Relaxed structures: amorphous Al56Zr25Hf19 oxide

A learned potential made each cell by melting and quenching, and DFT then relaxed it at 0 K.

A cell of the glass, with its volume free (Al20Hf7O62Zr9), relaxed in r2SCAN+rVV10:
98
Lattice="10.3816 0 0 0 10.3816 0 0 0 10.3816" pbc="T T T"
Al 10.317 0.862 0.194
O 4.203 0.826 0.26
Zr 5.412 2.577 0.299
O 4.611 6.835 0.398
Zr 9.373 6.215 0.518
O 0.441 7.768 0.659
O 3.514 3.43 1.032
Al 5.92 5.636 1.065
O 2.745 8.925 1.111
O 9.339 10.097 1.121
O 0.581 2.133 1.2
O 7.513 6.325 1.219
Al 3.493 0.067 1.636
O 6.299 3.973 1.593
O 2.552 6.039 1.852
O 10.156 5.015 2.028
Al 10.224 8.819 1.969
O 6.867 9.018 1.956
O 5.96 1.455 2.189
Hf 3.873 7.609 2.333
O 9.091 7.631 2.627
Al 3.081 2.98 2.685
Hf 10.169 3.016 2.721
O 5.575 6.574 2.687
Al 7.245 7.377 2.691
O 4.499 9.549 2.821
O 2.935 1.22 2.889
Al 1.264 5.493 2.904
Al 6.392 2.97 2.995
O 8.216 2.564 3.074
Al 6.163 10.307 3.113
O 1.679 3.829 3.286
O 0.59 9.278 3.49
O 4.52 3.454 3.56
O 0.154 1.568 4.144
O 0.697 6.554 4.157
O 3.162 7.579 4.184
Al 9.422 7.141 4.333
O 7.625 10.018 4.311
O 7.673 6.881 4.455
O 6.738 3.861 4.553
O 5.392 0.597 4.757
Al 8.218 3.071 4.801
O 9.705 3.974 4.796
Zr 9.616 10.313 4.844
Hf 3.397 0.588 4.856
Al 5.124 4.368 4.892
Al 1.523 8.056 4.925
O 2.423 2.214 5.489
O 5.187 5.985 5.501
O 10.044 8.292 5.598
O 5.382 8.477 5.654
O 2.199 9.597 5.666
Al 6.483 9.904 5.819
O 8.445 1.76 5.916
Al 4.047 7.323 5.872
Zr 0.42 2.709 5.997
Al 6.682 7.13 5.958
O 4.764 3.627 6.41
O 2.355 7.11 6.381
O 0.074 0.522 6.63
O 7.625 8.605 6.575
O 1.594 4.296 6.664
O 3.561 0.812 7.131
O 7.274 5.924 7.202
O 6.377 0.529 7.289
Hf 3.117 2.937 7.37
O 9.605 3.458 7.561
O 9.847 6.189 7.697
Zr 1.51 6.02 7.788
O 4.811 6.935 7.758
Zr 9.185 8.256 7.81
Hf 1.701 10.366 7.756
Zr 5.491 4.904 7.868
Zr 8.016 1.684 8.028
Al 8.534 4.871 7.96
O 7.138 3.578 8.124
O 1.406 2.126 8.214
O 0.818 8.477 8.207
O 3.372 4.792 8.331
Hf 4.875 0.355 8.697
O 8.644 10.073 8.672
O 4.591 2.471 8.788
O 3.321 9.268 8.759
Al 0.089 3.357 9.186
Al 4.336 7.808 9.215
O 2.538 6.987 9.432
O 5.735 8.975 9.491
O 9.412 1.973 9.573
O 1.22 4.669 9.679
O 9.031 4.694 9.695
O 8.437 7.749 9.667
O 6.718 1.117 9.796
O 1.191 10.319 9.805
O 5.319 4.717 9.942
Al 1.717 8.559 9.975
Zr 7.505 9.507 10.344
Hf 3.127 5.149 10.368

A cell of the glass, with its volume free (Al20Hf7O62Zr9), relaxed in r2SCAN+rVV10:
98
Lattice="10.5354 0 0 0 10.5354 0 0 0 10.5354" pbc="T T T"
Al 8.521 5.1 0.016
O 5.492 3.609 0.113
O 6.203 8.46 0.172
O 6.626 1.154 0.64
O 2.484 4.382 0.571
O 8.53 9.559 0.564
O 9.541 3.873 0.746
Al 7.838 7.932 0.71
O 1.557 0.017 0.811
O 4.383 6.377 0.954
Al 4.671 8.147 0.984
Al 5.503 5.035 1.097
O 4.515 0.113 1.216
O 7.212 5.503 1.164
Zr 2.319 6.398 1.424
Al 7.758 0.259 1.576
Al 0.061 0.724 1.608
O 3.167 2.154 1.687
Al 2.914 0.411 1.805
Hf 5.162 2.115 1.765
Al 2.041 3.447 2.209
O 0.555 2.383 2.291
Al 9.415 3.087 2.293
O 8.831 1.392 2.404
O 7.784 7.614 2.416
O 5.059 4.107 2.539
O 1.86 7.968 2.48
O 1.451 5.151 2.708
O 4.728 8.418 2.687
Al 7.813 5.921 2.976
O 10.43 10.047 2.951
O 7.281 10.031 3.075
O 8.396 4.17 3.242
O 2.526 0.077 3.463
O 5.205 1.563 3.671
O 6.254 6.153 3.845
Hf 6.282 8.325 3.82
O 2.341 3.253 4.036
Al 5.098 4.844 4.113
Hf 1.377 8.96 4.137
Hf 8.924 10.436 4.301
O 8.889 6.287 4.392
Hf 1.758 5.252 4.791
O 3.708 5.661 4.815
Zr 3.991 0.497 4.891
Al 1.019 2.423 4.908
O 0.061 4.01 4.886
Al 8.917 4.577 4.971
O 0.891 7.075 4.985
O 9.999 1.506 5.053
O 7.842 8.722 5.239
O 5.48 9.701 5.187
O 10.282 9.332 5.357
O 5.434 3.921 5.553
O 2.795 9.221 5.646
O 7.92 3.324 5.875
O 7.577 0.869 5.991
O 2.114 1.513 6
Zr 9.492 7.535 5.992
Al 6.241 2.404 6.132
O 4.977 7.452 6.405
O 4.713 1.459 6.531
Al 9.067 1.988 6.509
O 8.891 5.44 6.675
O 1.718 4.829 6.817
Zr 4.639 5.493 6.89
Zr 6.784 9.634 6.894
O 10.046 3.284 7.311
Al 0.004 5.027 7.342
Zr 3.514 8.383 7.354
Al 7.623 4.362 7.54
O 0.104 6.919 7.61
O 8.534 8.714 7.648
O 6.574 2.846 7.841
O 6.319 5.492 7.812
Zr 2.888 1.63 7.852
O 9.502 1.128 8.018
O 5.05 9.458 8.053
O 3.927 3.836 8.233
O 3.289 6.488 8.179
O 2.426 10.261 8.4
O 7.149 10.531 8.788
O 1.614 2.729 8.999
Al 5.316 3.025 9.026
O 8.327 4.134 9.139
Hf 2.289 4.826 9.148
O 0.233 4.941 9.126
Zr 9.147 10.085 9.145
O 4.494 1.474 9.269
Zr 10.08 2.816 9.335
Al 0.023 7.083 9.366
O 0.305 8.872 9.519
Al 1.912 9.525 9.949
Hf 5.443 10.338 9.876
O 1.548 6.7 10.187
O 8.999 6.836 10.318
O 3.501 8.785 10.328
O 9.905 1.111 10.513

A cell of the glass, with its volume free (Al20Hf7O62Zr9), relaxed in r2SCAN+rVV10:
98
Lattice="10.5149 0 0 0 10.5149 0 0 0 10.5149" pbc="T T T"
Zr 1.364 9.728 0.053
O 3.157 0.524 0.269
O 3.591 8.544 0.27
Al 9.407 8.152 0.613
O 7.732 5.029 0.697
O 0.098 5.173 0.65
O 0.83 1.181 0.785
Al 2.344 2.093 0.825
Hf 4.211 6.569 0.802
O 9.731 9.851 0.782
Al 9.593 1.098 1.253
O 2.331 6.113 1.365
O 6.37 2.702 1.453
O 9.638 2.948 1.628
Zr 3.939 9.701 1.937
Al 6.572 4.507 1.994
O 1.735 9.28 2.059
O 9.433 7.447 2.218
O 5.497 0.314 2.265
O 2.997 2.772 2.298
O 4.791 5.084 2.386
Hf 0.6 6.176 2.395
O 4.644 7.763 2.387
O 6.879 6.235 2.854
O 8.672 0.974 2.982
Al 9.16 3.586 3.179
Zr 6.731 1.617 3.26
O 7.446 3.666 3.302
O 9.608 5.255 3.414
Al 8.441 6.628 3.461
Al 5.328 6.666 3.576
Zr 3.485 3.995 3.71
O 1.729 4.974 3.895
O 3.347 9.621 3.961
O 1.056 0.821 4.124
Zr 1.28 9.297 4.065
O 0.73 7.308 4.174
Al 9.841 0.952 4.569
O 9.743 2.75 4.572
O 5.941 0.343 4.823
O 4.799 5.556 4.901
O 5.437 8.071 4.896
O 9.56 9.712 4.859
O 3.613 2.442 5.064
O 8.117 7.16 5.091
Al 4.685 9.641 5.087
Al 0.958 5.875 5.244
O 6.29 2.783 5.261
Al 5.062 1.595 5.787
Zr 2.058 1.27 6.025
O 1.571 9.639 6.095
Al 10.149 3.254 6.21
O 10.115 5.105 6.173
O 3.936 0.224 6.341
Hf 8.647 8.629 6.286
O 10.403 1.225 6.426
Hf 5.709 6.697 6.375
O 1.381 3.248 6.544
O 1.862 6.545 6.517
O 8.672 2.778 7.105
Hf 6.821 3.309 7.18
O 10.157 7.786 7.359
O 7.063 7.86 7.409
O 5.534 1.81 7.501
O 4.178 7.046 7.476
O 6.424 5.223 7.55
Al 1.045 8.969 7.601
Al 10.197 5.978 7.723
O 8.169 10.17 7.715
Al 2.806 5.875 7.793
O 3.431 4.233 7.998
O 2.477 1.578 8.097
Hf 9.51 1.129 8.319
Al 1.757 3.301 8.371
O 4.978 9.393 8.358
O 1.091 5.323 8.609
Zr 4.222 0.719 8.748
O 2.389 8.981 8.698
O 0.242 10.16 8.714
O 8.928 5.459 8.817
O 0.054 2.852 8.912
Al 3.928 8.084 8.995
Zr 6.864 9.161 9.091
O 7.223 3.409 9.265
Hf 7.022 5.871 9.522
O 3.008 6.478 9.522
Al 4.064 3.88 9.616
O 4.816 2.357 9.835
O 5.597 7.413 9.815
O 6.304 0.359 9.92
O 8.049 7.773 10.101
O 8.641 1.616 10.249
O 2.414 3.436 10.164
Al 1.374 6.077 10.247
Al 6.548 2.077 10.326
Zr 9.266 3.804 10.284
O 5.185 5.018 10.322
O 0.519 7.686 10.486

A cell of the glass, with its volume free (Al22Hf7O65Zr9), relaxed in r2SCAN+rVV10:
103
Lattice="10.5546 0 0 0 10.5546 0 0 0 10.5546" pbc="T T T"
Al 10.23 5.709 0.027
O 2.917 0.671 0.094
O 6.441 4.478 0.407
O 4.842 7.234 0.463
Zr 0.014 9.013 0.624
O 1.157 2.968 1.128
O 0.728 0.393 1.179
Hf 7.005 6.264 1.197
O 5.152 1.783 1.276
O 2.633 5.934 1.569
O 1.833 8.715 1.694
Al 2.466 10.444 1.689
Zr 4.973 3.797 1.8
O 0.107 5.553 1.784
Al 4.76 8.307 1.84
O 7.127 10.386 1.897
O 4.191 9.938 1.975
Al 1.631 4.449 2.073
O 9.062 2.588 2.157
Al 5.555 0.46 2.335
O 6.406 7.972 2.338
O 9.359 8.109 2.256
O 8.161 5.237 2.547
O 5.553 5.546 2.645
Al 2.251 7.27 2.627
Zr 0.186 1.683 2.668
O 3.27 3.767 2.784
O 2.248 0.877 3.197
O 3.837 7.691 3.241
Hf 7.97 9.128 3.349
O 9.502 0.059 3.486
O 6.196 3.101 3.48
Zr 9.687 6.376 3.48
Hf 8.203 3.431 3.631
O 1.152 4.049 3.84
O 1.211 6.965 4.015
O 5.178 0.522 4.069
Zr 5.385 6.753 4.224
O 7.798 7.102 4.189
Al 3.387 0.923 4.502
O 10.173 2.143 4.649
Al 2.917 3.849 4.576
O 9.348 4.793 4.825
O 6.088 8.653 4.81
Al 5.882 1.976 4.934
O 7.702 1.827 4.956
O 4.066 2.487 5.038
Al 9.141 0.731 5.199
O 3.566 5.451 5.177
O 8.451 9.438 5.377
Al 0.277 3.565 5.456
O 9.671 7.238 5.774
O 3.155 10.339 5.795
O 1.94 3.238 6.037
O 6.035 6.071 6.021
Zr 2.02 6.908 5.975
Hf 7.559 7.615 6.206
Hf 5.033 9.713 6.184
O 3.891 7.703 6.336
O 5.878 1.056 6.539
Al 9.965 8.961 6.495
Al 9.458 5.485 6.574
O 1.167 8.618 6.708
O 9.915 0.235 6.786
O 0.662 5.504 6.761
O 9.632 3.631 6.85
Al 4.418 5.741 6.946
Al 2.95 2.826 7.437
O 4.438 3.908 7.417
O 6.298 8.579 7.415
O 8.267 6.243 7.676
O 2.762 5.873 7.831
O 9.014 8.725 7.985
Zr 2.346 9.757 7.996
O 2.447 1.219 8.064
Al 6.554 1.508 8.103
O 4.379 9.972 8.122
O 7.367 3.114 8.36
Al 1.192 4.956 8.407
Al 9.155 3.23 8.473
Al 9.41 0.005 8.658
O 5.162 6.123 8.669
O 1.921 3.411 8.779
O 7.562 0.338 8.873
O 9.901 1.757 9.103
O 5.191 2.04 9.119
Hf 5.64 4.114 9.125
Al 8.588 7.357 9.147
Zr 5.215 8.362 9.123
O 10.078 4.527 9.204
O 0.712 10.107 9.238
O 3.112 8.165 9.31
Zr 1.259 1.767 9.884
O 1.371 5.785 9.96
O 10.213 7.504 9.976
Hf 3.27 6.173 10.06
O 7.204 8.157 10.062
Al 4.594 0.956 10.326
O 4.037 4.264 10.429
O 5.547 10.032 10.382
O 8.46 6.021 10.453
Al 7.329 9.975 10.529
O 9.067 10.072 10.538

A cell of the glass, with its volume free (Al20Hf7O62Zr9), relaxed in r2SCAN+rVV10:
98
Lattice="10.5142 0 0 0 10.5142 0 0 0 10.5142" pbc="T T T"
O 6.183 4.68 0.133
O 9.811 2.069 0.21
Zr 5.885 8.634 0.412
O 1.066 4.956 0.507
O 8.829 7.454 0.562
O 3.784 8.682 0.692
Zr 6.12 2.672 0.824
Hf 3.176 1.413 1.046
O 1.456 2.632 1.066
O 4.064 3.267 1.227
O 8.627 4.53 1.259
Al 2.408 7.687 1.272
O 9.411 10.426 1.401
Al 9.701 8.59 1.487
Al 0.14 1.408 1.664
Zr 4.737 5.184 1.692
O 5.93 6.98 1.787
O 7.587 1.739 1.948
O 0.889 8.382 1.881
O 1.557 0.454 2.175
O 2.822 6.322 2.333
Al 7.874 0.073 2.49
Hf 1.131 4.159 2.522
O 4.303 0.819 2.573
O 6.183 3.804 2.644
O 6.422 9.502 2.559
O 10.198 2.641 2.856
Zr 8.399 3.714 3.019
O 8.852 8.541 3.024
Al 1.499 9.517 3.092
Hf 7.057 7.534 3.461
O 3.014 8.713 3.481
O 2.425 3.476 3.74
O 10.206 4.997 3.674
O 4.584 5.445 3.76
O 7.46 5.617 3.778
Al 3.608 6.969 3.898
Zr 4.661 10.038 4.011
O 8.533 0.314 4.092
O 5.212 7.893 4.41
O 0.557 9.472 4.549
Al 9.277 9.276 4.741
O 2.981 0.692 4.849
Hf 6.002 4.479 4.784
Al 3.145 2.453 4.907
O 7.567 3.013 4.867
O 8.093 7.985 5.226
O 6.015 0.134 5.391
O 4.84 2.897 5.414
Al 10.191 5.404 5.378
O 3.116 6.816 5.586
Zr 7.784 1.116 5.843
O 0.532 6.739 5.946
O 8.565 5.382 6.086
Hf 1.919 9.864 6.064
O 5.691 5.833 6.345
Al 4.639 7.454 6.333
O 3.934 9.31 6.325
O 9.236 10.138 6.331
O 0.094 4.009 6.465
O 2.726 2.887 6.603
Al 1.945 6.8 6.949
Hf 7.614 7.012 6.941
O 6.079 8.259 6.975
Al 5.512 9.952 7.065
O 1.3 0.66 7.24
Al 4.409 2.615 7.165
O 8.499 2.191 7.335
Al 1.482 3.704 7.467
Hf 8.835 4.035 7.585
O 1.743 8.492 7.584
O 5.008 1.102 7.711
O 7.163 10.48 7.803
O 3.871 7.095 8.028
Al 8.782 9.684 7.963
O 1.858 5.342 8.115
O 8.768 7.963 8.153
O 4.732 3.798 8.329
O 7.354 5.308 8.327
Zr 5.203 5.607 8.793
Al 0.814 0.934 8.875
O 1.004 2.746 8.866
O 9.724 0.119 9.121
Zr 3.064 8.926 9.149
O 5.02 9.514 9.061
Al 6.061 0.65 9.201
O 9.595 4.588 9.341
O 7.236 1.977 9.742
O 6.389 7.143 9.73
Al 2.105 5.754 9.832
O 2.17 0.235 9.858
O 1.864 7.467 10.105
Al 0.21 3.521 10.282
Zr 8.069 5.798 10.324
Al 8.564 0.867 10.352
O 3.786 5.664 10.356
O 4.907 1.198 10.503
O 7.218 10.112 10.462
